YPt3As (I4mm)

The starting structure is a guess, made by putting other elements into a known structure and scaling its cell.

Our DFT code relaxed the cell in r2SCAN, with our DFT code's soft PAW datasets, plane waves to 500 eV, Gaussian smearing of 0.1 eV. That geometry also served for the hybrid HSE06 (our DFT code). A copy was also relaxed with PBEsol (our DFT code) and the machine-learned potential MACE-MPA-0.

Computing times, on virtual CPUs of a shared AMD EPYC server
Method | k-points | One run
r2SCAN (our DFT code) | 9×9×9 | 63 s on 1 CPU
r2SCAN (VASP) | 9×9×9 | not given
PBEsol (our DFT code) | 9×9×9 | 43 s on 1 CPU
MS-B86bl (VASP) | 9×9×9 | not given
r2SCAN+SOC (our DFT code) | 9×9×9 | 68 s on 2 CPUs
HSE06 (our DFT code) | 9×9×9 | 2 min on 8 CPUs
HISS (our DFT code) | 9×9×9 | 1.9 min on 8 CPUs
MACE-MPA-0 | n/a | under 1 s on 1 CPU
One run is the wall time to compute the 5-atom cell from scratch, at fixed geometry with those k-points, plus any analysis of its bands, orbitals and charges, which differs between methods.

HSE06 tends to make a metal's bands too wide and its moments too large, so a GGA is often nearer to measurement. The density of states is a broadened average over interpolated bands, and can be 20% or more from the value at the Fermi level itself.

The crystal is tetragonal (I4mm). Its primitive cell in fractional coordinates:
a, b, c = 4.026, 4.026, 6.313 Å; α, β, γ = 108.6°, 71.4°, 90°
As 0.6228 0.3772 0.7545
Y 0.9945 0.0055 0.0109
Pt 0.4157 0.5843 0.1687
Pt 0.248 0.252 0.5041
Pt 0.748 0.752 0.5041

At 0 K, PBEsol finds no imaginary vibration at the zone centre.

Property | Method and value
Formation energy (eV/atom) | r2SCAN gives −0.926, PBEsol gives −0.842, MACE-MPA-0 gives −0.822
Volume per atom (Å³) | r2SCAN gives 18.27, PBEsol gives 17.93, MACE-MPA-0 gives 18.71
Bulk modulus (GPa) | PBEsol gives 173, MACE-MPA-0 gives 135
Density of states at E_F (states/eV per atom) | r2SCAN gives 0.40, HSE06 gives 0.33, PBEsol gives 0.41
Shear modulus (GPa) | PBEsol gives 54, MACE-MPA-0 gives 28
Debye temperature from elasticity (K) | PBEsol gives 252, MACE-MPA-0 gives 183
Highest phonon at Γ (cm⁻¹) | PBEsol gives 309, MACE-MPA-0 gives 291

It has no band gap in r2SCAN. It has none in HSE06 or HISS either.